Relaxed surfaces of Ni4B2P (Pnma)

Miller indices refer to the conventional cell with roughly a = 12.2 Å, b = 3.0 Å, c = 6.8 Å. A slab's termination, or an adsorbate's site, needn't be the most stable one. Unless it was free, the lattice is the bulk crystal's, which may come from another functional.

A (100) slab (8 B, 16 Ni and 4 P atoms), relaxed in r2SCAN with the first 19 atoms held:
28
Lattice="3.0638 0 0 0 6.8893 0 0 0 25.5514" pbc="T T F"
Ni 0.766 2.718 5.898
P 2.298 1.29 6.245
P 0.766 4.793 6.53
Ni 2.298 6.214 7.136
Ni 2.298 3.337 7.777
Ni 0.766 1.173 8.094
Ni 0.766 5.122 8.881
B 2.298 6.787 9.092
B 0.766 3.014 9.219
B 2.298 3.875 9.751
B 0.766 0.103 9.879
Ni 2.298 1.767 10.09
Ni 2.298 5.712 10.908
Ni 0.766 3.619 11.206
Ni 0.766 0.651 11.846
P 2.298 2.107 12.403
P 0.766 5.551 12.673
Ni 2.298 4.096 13.23
Ni 2.298 0.174 13.87
Ni 0.766 2.313 14.204
Ni 0.766 5.258 14.891
B 2.298 3.535 15.184
B 0.766 0.52 15.344
B 2.298 6.498 15.928
Ni 2.298 1.735 16.134
B 0.766 3.39 16.107
Ni 2.298 4.614 16.796
Ni 0.766 6.665 17.149

A (100) slab (8 B, 16 Ni and 4 P atoms), relaxed in r2SCAN with the first 20 atoms held:
28
Lattice="3.0638 0 0 0 6.8893 0 0 0 25.5514" pbc="T T F"
Ni 0.766 6.655 5.906
Ni 2.298 4.596 6.266
Ni 2.298 1.727 6.927
B 0.766 3.371 6.963
B 2.298 6.485 7.125
B 0.766 0.507 7.709
B 2.298 3.521 7.88
Ni 0.766 5.248 8.164
Ni 0.766 2.267 8.883
Ni 2.298 0.174 9.181
Ni 2.298 4.096 9.821
P 0.766 5.551 10.378
P 2.298 2.107 10.648
Ni 0.766 0.651 11.206
Ni 0.766 3.619 11.846
Ni 2.298 5.712 12.144
Ni 2.298 1.767 12.962
B 0.766 0.103 13.173
B 2.298 3.875 13.3
B 0.766 3.014 13.832
B 2.298 6.786 13.974
Ni 0.766 5.123 14.154
Ni 0.766 1.17 14.958
Ni 2.298 3.34 15.275
Ni 2.298 6.203 15.918
P 0.766 4.782 16.523
P 2.298 1.276 16.814
Ni 0.766 2.706 17.147

A (100) slab with Cl added as an adsorbate (16 B, 1 Cl, 32 Ni and 8 P atoms), relaxed in r2SCAN with the first 38 atoms held:
57
Lattice="6.1275 0 0 0 6.8893 0 0 0 25.5514" pbc="T T F"
Ni 0.766 2.718 5.898
Ni 3.83 2.718 5.898
P 2.298 1.29 6.245
P 5.362 1.29 6.245
P 0.766 4.793 6.53
P 3.83 4.793 6.53
Ni 2.298 6.214 7.136
Ni 5.362 6.214 7.136
Ni 2.298 3.337 7.777
Ni 5.362 3.337 7.777
Ni 0.766 1.173 8.094
Ni 3.83 1.173 8.094
Ni 0.766 5.122 8.881
Ni 3.83 5.122 8.881
B 2.298 6.787 9.092
B 5.362 6.787 9.092
B 0.766 3.014 9.219
B 3.83 3.014 9.219
B 2.298 3.875 9.751
B 5.362 3.875 9.751
B 0.766 0.103 9.879
B 3.83 0.103 9.879
Ni 2.298 1.767 10.09
Ni 5.362 1.767 10.09
Ni 2.298 5.712 10.908
Ni 5.362 5.712 10.908
Ni 0.766 3.619 11.206
Ni 3.83 3.619 11.206
Ni 0.766 0.651 11.846
Ni 3.83 0.651 11.846
P 2.298 2.107 12.403
P 5.362 2.107 12.403
P 0.766 5.551 12.673
P 3.83 5.551 12.673
Ni 2.298 4.096 13.23
Ni 5.362 4.096 13.23
Ni 2.298 0.174 13.87
Ni 5.362 0.174 13.87
Ni 0.758 2.308 14.2
Ni 3.838 2.308 14.2
Ni 0.776 5.245 14.892
Ni 3.819 5.245 14.892
B 2.298 3.542 15.184
B 5.362 3.544 15.176
B 0.741 0.503 15.382
B 3.855 0.503 15.382
B 2.298 6.492 15.819
B 5.362 6.526 16.005
Ni 2.298 1.732 16.106
B 0.766 3.365 16.105
B 3.83 3.365 16.105
Ni 5.362 1.772 16.166
Ni 5.362 4.597 16.79
Ni 2.298 4.524 16.857
Ni 0.856 6.596 17.189
Ni 3.74 6.596 17.189
Cl 2.298 5.828 18.834

A (100) slab with Cl added as an adsorbate (16 B, 1 Cl, 32 Ni and 8 P atoms), relaxed in r2SCAN with the first 38 atoms held:
57
Lattice="6.1275 0 0 0 6.8893 0 0 0 25.5514" pbc="T T F"
Ni 0.766 2.718 5.898
Ni 3.83 2.718 5.898
P 2.298 1.29 6.245
P 5.362 1.29 6.245
P 0.766 4.793 6.53
P 3.83 4.793 6.53
Ni 2.298 6.214 7.136
Ni 5.362 6.214 7.136
Ni 2.298 3.337 7.777
Ni 5.362 3.337 7.777
Ni 0.766 1.173 8.094
Ni 3.83 1.173 8.094
Ni 0.766 5.122 8.881
Ni 3.83 5.122 8.881
B 2.298 6.787 9.092
B 5.362 6.787 9.092
B 0.766 3.014 9.219
B 3.83 3.014 9.219
B 2.298 3.875 9.751
B 5.362 3.875 9.751
B 0.766 0.103 9.879
B 3.83 0.103 9.879
Ni 2.298 1.767 10.09
Ni 5.362 1.767 10.09
Ni 2.298 5.712 10.908
Ni 5.362 5.712 10.908
Ni 0.766 3.619 11.206
Ni 3.83 3.619 11.206
Ni 0.766 0.651 11.846
Ni 3.83 0.651 11.846
P 2.298 2.107 12.403
P 5.362 2.107 12.403
P 0.766 5.551 12.673
P 3.83 5.551 12.673
Ni 2.298 4.096 13.23
Ni 5.362 4.096 13.23
Ni 2.298 0.174 13.87
Ni 5.362 0.174 13.87
Ni 0.766 2.289 14.159
Ni 3.83 2.329 14.209
Ni 0.766 5.247 14.891
Ni 3.83 5.245 14.935
B 2.31 3.554 15.189
B 5.349 3.554 15.189
B 3.83 0.527 15.336
B 0.766 0.51 15.359
B 2.288 6.5 15.903
B 5.372 6.5 15.903
B 0.766 3.331 16.018
Ni 2.291 1.748 16.129
Ni 5.368 1.748 16.129
B 3.83 3.397 16.14
Ni 2.266 4.552 16.869
Ni 5.393 4.552 16.869
Ni 3.83 6.663 17.123
Ni 0.766 6.623 17.166
Cl 0.766 5.058 18.753

A (100) slab with OH added as an adsorbate (16 B, 1 H, 32 Ni, 1 O and 8 P atoms), relaxed in r2SCAN with the first 38 atoms held:
58
Lattice="6.1275 0 0 0 6.8893 0 0 0 25.5514" pbc="T T F"
Ni 0.766 2.718 5.898
Ni 3.83 2.718 5.898
P 2.298 1.29 6.245
P 5.362 1.29 6.245
P 0.766 4.793 6.53
P 3.83 4.793 6.53
Ni 2.298 6.214 7.136
Ni 5.362 6.214 7.136
Ni 2.298 3.337 7.777
Ni 5.362 3.337 7.777
Ni 0.766 1.173 8.094
Ni 3.83 1.173 8.094
Ni 0.766 5.122 8.881
Ni 3.83 5.122 8.881
B 2.298 6.787 9.092
B 5.362 6.787 9.092
B 0.766 3.014 9.219
B 3.83 3.014 9.219
B 2.298 3.875 9.751
B 5.362 3.875 9.751
B 0.766 0.103 9.879
B 3.83 0.103 9.879
Ni 2.298 1.767 10.09
Ni 5.362 1.767 10.09
Ni 2.298 5.712 10.908
Ni 5.362 5.712 10.908
Ni 0.766 3.619 11.206
Ni 3.83 3.619 11.206
Ni 0.766 0.651 11.846
Ni 3.83 0.651 11.846
P 2.298 2.107 12.403
P 5.362 2.107 12.403
P 0.766 5.551 12.673
P 3.83 5.551 12.673
Ni 2.298 4.096 13.23
Ni 5.362 4.096 13.23
Ni 2.298 0.174 13.87
Ni 5.362 0.174 13.87
Ni 0.756 2.308 14.212
Ni 3.839 2.308 14.211
Ni 0.78 5.24 14.89
Ni 3.815 5.24 14.89
B 2.297 3.54 15.185
B 5.362 3.541 15.176
B 0.734 0.501 15.393
B 3.861 0.5 15.391
B 2.297 6.501 15.798
B 5.361 6.528 16.017
Ni 2.299 1.726 16.115
B 0.768 3.361 16.121
B 3.827 3.361 16.121
Ni 5.359 1.782 16.185
Ni 5.361 4.594 16.787
Ni 2.297 4.511 16.863
Ni 0.857 6.567 17.188
Ni 3.739 6.566 17.187
O 2.298 5.849 18.407
H 2.3 5.581 19.328

A (100) slab with OH added as an adsorbate (16 B, 1 H, 32 Ni, 1 O and 8 P atoms), relaxed in r2SCAN with the first 38 atoms held:
58
Lattice="6.1275 0 0 0 6.8893 0 0 0 25.5514" pbc="T T F"
Ni 0.766 2.718 5.898
Ni 3.83 2.718 5.898
P 2.298 1.29 6.245
P 5.362 1.29 6.245
P 0.766 4.793 6.53
P 3.83 4.793 6.53
Ni 2.298 6.214 7.136
Ni 5.362 6.214 7.136
Ni 2.298 3.337 7.777
Ni 5.362 3.337 7.777
Ni 0.766 1.173 8.094
Ni 3.83 1.173 8.094
Ni 0.766 5.122 8.881
Ni 3.83 5.122 8.881
B 2.298 6.787 9.092
B 5.362 6.787 9.092
B 0.766 3.014 9.219
B 3.83 3.014 9.219
B 2.298 3.875 9.751
B 5.362 3.875 9.751
B 0.766 0.103 9.879
B 3.83 0.103 9.879
Ni 2.298 1.767 10.09
Ni 5.362 1.767 10.09
Ni 2.298 5.712 10.908
Ni 5.362 5.712 10.908
Ni 0.766 3.619 11.206
Ni 3.83 3.619 11.206
Ni 0.766 0.651 11.846
Ni 3.83 0.651 11.846
P 2.298 2.107 12.403
P 5.362 2.107 12.403
P 0.766 5.551 12.673
P 3.83 5.551 12.673
Ni 2.298 4.096 13.23
Ni 5.362 4.096 13.23
Ni 2.298 0.174 13.87
Ni 5.362 0.174 13.87
Ni 0.766 2.282 14.15
Ni 3.83 2.331 14.222
Ni 0.766 5.236 14.895
Ni 3.83 5.241 14.939
B 2.314 3.557 15.194
B 5.346 3.557 15.194
B 3.83 0.529 15.335
B 0.766 0.509 15.354
B 2.29 6.501 15.896
B 5.37 6.501 15.896
B 0.766 3.316 16.005
Ni 2.28 1.747 16.135
Ni 5.379 1.747 16.135
B 3.83 3.399 16.157
Ni 2.275 4.54 16.883
Ni 5.384 4.54 16.883
Ni 0.766 6.583 17.148
Ni 3.83 6.658 17.117
O 0.766 5.026 18.298
H 0.766 5.121 19.254

A (100) slab (16 B, 32 Ni and 8 P atoms), relaxed in HSE06+D4 with the first 38 atoms held:
56
Lattice="6.1275 0 0 0 6.8893 0 0 0 25.5514" pbc="T T F"
Ni 0.766 2.718 5.898
Ni 3.83 2.718 5.898
P 2.298 1.29 6.245
P 5.362 1.29 6.245
P 0.766 4.793 6.53
P 3.83 4.793 6.53
Ni 2.298 6.214 7.136
Ni 5.362 6.214 7.136
Ni 2.298 3.337 7.777
Ni 5.362 3.337 7.777
Ni 0.766 1.173 8.094
Ni 3.83 1.173 8.094
Ni 0.766 5.122 8.881
Ni 3.83 5.122 8.881
B 2.298 6.787 9.092
B 5.362 6.787 9.092
B 0.766 3.014 9.219
B 3.83 3.014 9.219
B 2.298 3.875 9.751
B 5.362 3.875 9.751
B 0.766 0.103 9.879
B 3.83 0.103 9.879
Ni 2.298 1.767 10.09
Ni 5.362 1.767 10.09
Ni 2.298 5.712 10.908
Ni 5.362 5.712 10.908
Ni 0.766 3.619 11.206
Ni 3.83 3.619 11.206
Ni 0.766 0.651 11.846
Ni 3.83 0.651 11.846
P 2.298 2.107 12.403
P 5.362 2.107 12.403
P 0.766 5.551 12.673
P 3.83 5.551 12.673
Ni 2.298 4.096 13.23
Ni 5.362 4.096 13.23
Ni 2.298 0.174 13.87
Ni 5.362 0.174 13.87
Ni 0.766 2.308 14.115
Ni 3.83 2.308 14.115
Ni 0.766 5.281 14.851
Ni 3.83 5.281 14.851
B 2.298 3.512 15.148
B 5.362 3.512 15.148
B 0.766 0.526 15.31
B 3.83 0.526 15.31
B 2.298 6.482 15.878
B 5.362 6.482 15.878
B 0.766 3.394 15.988
B 3.83 3.394 15.988
Ni 2.298 1.728 16.053
Ni 5.362 1.728 16.053
Ni 2.298 4.612 16.73
Ni 5.362 4.612 16.73
Ni 0.766 6.719 17.098
Ni 3.83 6.719 17.098

A (100) slab with Cl added as an adsorbate (16 B, 1 Cl, 32 Ni and 8 P atoms), relaxed in HSE06+D4 with the first 38 atoms held:
57
Lattice="6.1275 0 0 0 6.8893 0 0 0 25.5514" pbc="T T F"
Ni 0.766 2.718 5.898
Ni 3.83 2.718 5.898
P 2.298 1.29 6.245
P 5.362 1.29 6.245
P 0.766 4.793 6.53
P 3.83 4.793 6.53
Ni 2.298 6.214 7.136
Ni 5.362 6.214 7.136
Ni 2.298 3.337 7.777
Ni 5.362 3.337 7.777
Ni 0.766 1.173 8.094
Ni 3.83 1.173 8.094
Ni 0.766 5.122 8.881
Ni 3.83 5.122 8.881
B 2.298 6.787 9.092
B 5.362 6.787 9.092
B 0.766 3.014 9.219
B 3.83 3.014 9.219
B 2.298 3.875 9.751
B 5.362 3.875 9.751
B 0.766 0.103 9.879
B 3.83 0.103 9.879
Ni 2.298 1.767 10.09
Ni 5.362 1.767 10.09
Ni 2.298 5.712 10.908
Ni 5.362 5.712 10.908
Ni 0.766 3.619 11.206
Ni 3.83 3.619 11.206
Ni 0.766 0.651 11.846
Ni 3.83 0.651 11.846
P 2.298 2.107 12.403
P 5.362 2.107 12.403
P 0.766 5.551 12.673
P 3.83 5.551 12.673
Ni 2.298 4.096 13.23
Ni 5.362 4.096 13.23
Ni 2.298 0.174 13.87
Ni 5.362 0.174 13.87
Ni 0.76 2.308 14.115
Ni 3.835 2.308 14.115
Ni 0.774 5.259 14.851
Ni 3.822 5.259 14.851
B 2.298 3.532 15.144
B 5.362 3.531 15.141
B 0.736 0.503 15.359
B 3.86 0.503 15.359
B 2.298 6.472 15.783
B 5.362 6.52 15.948
Ni 2.298 1.727 16.03
B 0.769 3.357 16.015
B 3.826 3.357 16.015
Ni 5.362 1.774 16.092
Ni 5.362 4.583 16.741
Ni 2.298 4.493 16.812
Ni 0.861 6.592 17.151
Ni 3.734 6.592 17.151
Cl 2.298 5.803 18.751

A (100) slab with OH added as an adsorbate (16 B, 1 H, 32 Ni, 1 O and 8 P atoms), relaxed in HSE06+D4 with the first 38 atoms held:
58
Lattice="6.1275 0 0 0 6.8893 0 0 0 25.5514" pbc="T T F"
Ni 0.766 2.718 5.898
Ni 3.83 2.718 5.898
P 2.298 1.29 6.245
P 5.362 1.29 6.245
P 0.766 4.793 6.53
P 3.83 4.793 6.53
Ni 2.298 6.214 7.136
Ni 5.362 6.214 7.136
Ni 2.298 3.337 7.777
Ni 5.362 3.337 7.777
Ni 0.766 1.173 8.094
Ni 3.83 1.173 8.094
Ni 0.766 5.122 8.881
Ni 3.83 5.122 8.881
B 2.298 6.787 9.092
B 5.362 6.787 9.092
B 0.766 3.014 9.219
B 3.83 3.014 9.219
B 2.298 3.875 9.751
B 5.362 3.875 9.751
B 0.766 0.103 9.879
B 3.83 0.103 9.879
Ni 2.298 1.767 10.09
Ni 5.362 1.767 10.09
Ni 2.298 5.712 10.908
Ni 5.362 5.712 10.908
Ni 0.766 3.619 11.206
Ni 3.83 3.619 11.206
Ni 0.766 0.651 11.846
Ni 3.83 0.651 11.846
P 2.298 2.107 12.403
P 5.362 2.107 12.403
P 0.766 5.551 12.673
P 3.83 5.551 12.673
Ni 2.298 4.096 13.23
Ni 5.362 4.096 13.23
Ni 2.298 0.174 13.87
Ni 5.362 0.174 13.87
Ni 0.761 2.305 14.126
Ni 3.834 2.306 14.126
Ni 0.777 5.25 14.852
Ni 3.818 5.251 14.852
B 2.297 3.529 15.145
B 5.362 3.538 15.136
B 0.724 0.5 15.371
B 3.872 0.5 15.37
B 2.298 6.482 15.756
Ni 2.298 1.719 16.04
B 0.769 3.353 16.041
B 3.827 3.353 16.04
B 5.362 6.529 15.97
Ni 5.361 1.797 16.115
Ni 5.361 4.579 16.741
Ni 2.298 4.463 16.824
Ni 0.868 6.553 17.153
Ni 3.727 6.554 17.152
O 2.298 5.813 18.341
H 2.298 5.589 19.27
